Relaxed structures: P6322 Ni3N(10-11) on Fm-3m PbS(110)

4 cells of Ni3N(10-11) on 4 of PbS(110), with [11-2-3] along [001]; the film is strained by −0.6% and −5.0% in the plane and +2.9% along its normal. The learned potential PET-MAD placed the film on the substrate, for up to three pairs of terminations. DFT then relaxed up to 6 Å on each side of the interface, with the rest of the substrate held and the rest of the film rigid, and the same atoms of each slab alone.

The strained slab of P6322 Ni3N(10-11) alone (32 N and 96 Ni atoms), relaxed in r2SCAN+rVV10:
128
Lattice="0 5.9444 0 -16.8133 0 0 0 0 24" pbc="T T F"
Ni -11.277 1.121 6.558
Ni -7.073 2.607 6.558
Ni -2.87 4.093 6.558
Ni -15.48 5.579 6.558
Ni -3.046 0.741 6.855
N -14.389 0.945 6.915
Ni -15.656 2.227 6.855
N -10.185 2.432 6.915
Ni -11.453 3.714 6.855
N -5.982 3.918 6.915
Ni -7.25 5.2 6.855
N -1.779 5.404 6.915
Ni -8.861 1.214 7.232
Ni -4.658 2.7 7.232
Ni -0.455 4.186 7.232
Ni -13.065 5.672 7.232
N -4.717 0.939 7.475
N -0.513 2.425 7.475
N -13.123 3.911 7.475
N -8.92 5.397 7.475
Ni -0.622 0.639 7.652
Ni -13.231 2.125 7.652
Ni -9.028 3.611 7.652
Ni -4.825 5.097 7.652
Ni -6.387 1.091 8.268
Ni -2.183 2.577 8.268
Ni -14.793 4.063 8.268
Ni -10.59 5.549 8.268
Ni -15.01 0.629 8.751
Ni -10.807 2.115 8.751
Ni -6.604 3.601 8.751
Ni -2.4 5.087 8.751
Ni -4.013 1.023 9.222
Ni -16.623 2.509 9.222
Ni -12.419 3.995 9.222
Ni -8.216 5.481 9.222
Ni -12.562 0.575 9.666
Ni -8.358 2.061 9.666
Ni -4.155 3.547 9.666
Ni -16.765 5.034 9.666
N -7.085 0.759 9.974
N -2.882 2.245 9.974
N -15.492 3.731 9.974
N -11.288 5.217 9.974
Ni -1.489 1.042 10.209
Ni -14.099 2.528 10.209
Ni -9.896 4.014 10.209
Ni -5.692 5.5 10.209
N -14.242 0.748 10.441
N -10.038 2.234 10.441
N -5.835 3.72 10.441
N -1.632 5.206 10.441
Ni -10.103 0.451 10.741
Ni -5.9 1.937 10.741
Ni -1.697 3.423 10.741
Ni -14.307 4.909 10.741
Ni -15.928 0.943 11.213
Ni -11.724 2.429 11.213
Ni -7.521 3.916 11.213
Ni -3.318 5.402 11.213
Ni -7.715 0.428 11.697
Ni -3.512 1.914 11.697
Ni -16.122 3.4 11.697
Ni -11.919 4.886 11.697
Ni -13.516 0.838 12.19
Ni -9.313 2.324 12.19
Ni -5.11 3.81 12.19
Ni -0.906 5.296 12.19
Ni -5.276 0.381 12.643
Ni -1.073 1.867 12.643
Ni -13.683 3.353 12.643
Ni -9.479 4.84 12.643
N -16.585 0.594 12.929
N -12.382 2.08 12.929
N -8.179 3.567 12.929
N -3.975 5.053 12.929
Ni -11.017 0.863 13.184
Ni -6.814 2.349 13.184
Ni -2.611 3.836 13.184
Ni -15.221 5.322 13.184
N -6.976 0.558 13.401
N -2.773 2.045 13.401
N -15.383 3.531 13.401
N -11.179 5.017 13.401
Ni -2.783 0.259 13.726
Ni -15.393 1.745 13.726
Ni -11.19 3.231 13.726
Ni -6.987 4.717 13.726
Ni -8.66 0.756 14.164
Ni -4.456 2.242 14.164
Ni -0.253 3.728 14.164
Ni -12.863 5.214 14.164
Ni -0.395 0.253 14.654
Ni -13.005 1.739 14.654
Ni -8.802 3.225 14.654
Ni -4.598 4.711 14.654
Ni -6.238 0.687 15.094
Ni -2.035 2.173 15.094
Ni -14.645 3.659 15.094
Ni -10.442 5.146 15.094
Ni -14.797 0.235 15.682
Ni -10.594 1.721 15.682
Ni -6.391 3.207 15.682
Ni -2.188 4.693 15.682
N -9.285 0.412 15.935
N -5.082 1.898 15.935
N -0.879 3.384 15.935
N -13.489 4.87 15.935
Ni -3.681 0.711 16.222
Ni -16.291 2.197 16.222
Ni -12.088 3.683 16.222
Ni -7.884 5.169 16.222
N -16.472 0.421 16.427
N -12.269 1.907 16.427
N -8.066 3.393 16.427
N -3.862 4.879 16.427
Ni -12.363 0.141 16.651
Ni -8.16 1.627 16.651
Ni -3.956 3.114 16.651
Ni -16.566 4.6 16.651
Ni -1.344 0.645 16.925
Ni -13.954 2.131 16.925
Ni -9.75 3.617 16.925
Ni -5.547 5.103 16.925
Ni -5.917 1.405 17.416
Ni -1.714 2.891 17.416
Ni -14.324 4.377 17.416
Ni -10.12 5.863 17.416
